Relaxed crystal structures

Ta3MoS8 (R3m), relaxed in r2SCAN+rVV10:
{"group": "R3m", "cell": {"a": 6.591, "c": 18.325}, "sites": [["Mo", "3a", 0, 0, 0], ["Ta", "9b", 0.5015, 0.4985, 0.0002], ["S", "9b", 0.1654, 0.8346, 0.084], ["S", "9b", 0.1655, 0.8345, 0.916], ["S", "3a", 0, 0, 0.7524], ["S", "3a", 0, 0, 0.5809]]}

Ta2NiS4 (P-3m1), relaxed in r2SCAN+rVV10:
{"group": "P-3m1", "cell": {"a": 3.336, "c": 11.994}, "sites": [["Ni", "1a", 0, 0, 0], ["Ta", "2c", 0, 0, 0.2477], ["S", "2d", "1/3", "2/3", 0.116], ["S", "2d", "1/3", "2/3", 0.3758]]}

CrTa2S6 (C2/m), relaxed in r2SCAN+rVV10:
{"group": "C2/m", "cell": {"a": 15.433, "b": 3.39, "c": 7.177, "beta": 107.93}, "sites": [["Cr", "2a", 0, 0, 0], ["Ta", "4i", 0.3422, 0, 0.6749], ["S", "4i", 0.1631, 0, 0.0832], ["S", "4i", 0.169, 0, 0.5812], ["S", "4i", 0.5029, 0, 0.7643]]}

CrS2 (P-3m1), relaxed in r2SCAN+rVV10:
{"group": "P-3m1", "cell": {"a": 3.35, "c": 5.318}, "sites": [["Cr", "1a", 0, 0, 0], ["S", "2d", "1/3", "2/3", 0.2515]]}

Ta2VSe2S4 (Cm), relaxed in r2SCAN+rVV10:
{"group": "Cm", "cell": {"a": 5.779, "b": 10.02, "c": 6.564, "beta": 107.03}, "sites": [["Ta", "4b", 0, 0.1649, 0], ["V", "2a", 0.4948, 0, 0.0025], ["Se", "4b", 0.2522, 0.3353, 0.2703], ["S", "2a", 0.0881, 0, 0.7565], ["S", "2a", 0.2491, 0, 0.2441], ["S", "4b", 0.0836, 0.3358, 0.7646]]}

Ta2VSe2S4 (C2/m), relaxed in r2SCAN+rVV10:
{"group": "C2/m", "cell": {"a": 18.007, "b": 3.457, "c": 8.599, "beta": 135.9}, "sites": [["V", "2a", 0, 0, 0], ["Ta", "4i", 0.3435, 0, -0.0183], ["S", "4i", 0.9722, 0, 0.2388], ["S", "4i", 0.6371, 0, 0.2552], ["Se", "4i", 0.3108, 0, 0.2543]]}

Ta4MoS10 (Cm), relaxed in r2SCAN+rVV10:
{"group": "Cm", "cell": {"a": 27.616, "b": 3.299, "c": 6.42, "beta": 99.01}, "sites": [["Ta", "2a", 0, 0, 0], ["Ta", "2a", 0.1933, 0, 0.3878], ["Ta", "2a", 0.3977, 0, 0.7957], ["Ta", "2a", 0.7961, 0, 0.5935], ["Mo", "2a", 0.5965, 0, 0.1933], ["S", "2a", 0.048, 0, 0.3491], ["S", "2a", 0.082, 0, 0.9111], ["S", "2a", 0.2448, 0, 0.743], ["S", "2a", 0.2786, 0, 0.3055], ["S", "2a", 0.4475, 0, 0.1471], ["S", "2a", 0.4813, 0, 0.7099], ["S", "2a", 0.6445, 0, 0.5436], ["S", "2a", 0.6786, 0, 0.1038], ["S", "2a", 0.8463, 0, 0.9469], ["S", "2a", 0.8802, 0, 0.5065]]}

Ta4MoS10 (Cmcm), relaxed in r2SCAN+rVV10:
{"group": "Cmcm", "cell": {"a": 3.3, "b": 28.58, "c": 12.196}, "sites": [["Mo", "4c", 0, 0.0998, 0.25], ["Ta", "4c", 0, 0.2995, 0.25], ["Ta", "4c", 0, 0.5033, 0.25], ["Ta", "4c", 0, 0.6968, 0.25], ["Ta", "4c", 0, 0.901, 0.25], ["S", "8f", 0, 0.1649, 0.1224], ["S", "8f", 0, 0.3666, 0.1223], ["S", "8f", 0, 0.5683, 0.1229], ["S", "8f", 0, 0.7652, 0.123], ["S", "8f", 0, 0.9676, 0.1232]]}

Ta3MoS8 (P63/mmc), relaxed in r2SCAN+rVV10:
{"group": "P6_3/mmc", "cell": {"a": 6.593, "c": 12.153}, "sites": [["Mo", "2b", 0, 0, 0.25], ["Ta", "6h", 0.5027, 0.0054, 0.25], ["S", "12k", 0.1658, 0.3316, 0.1236], ["S", "4f", "1/3", "2/3", 0.6198]]}
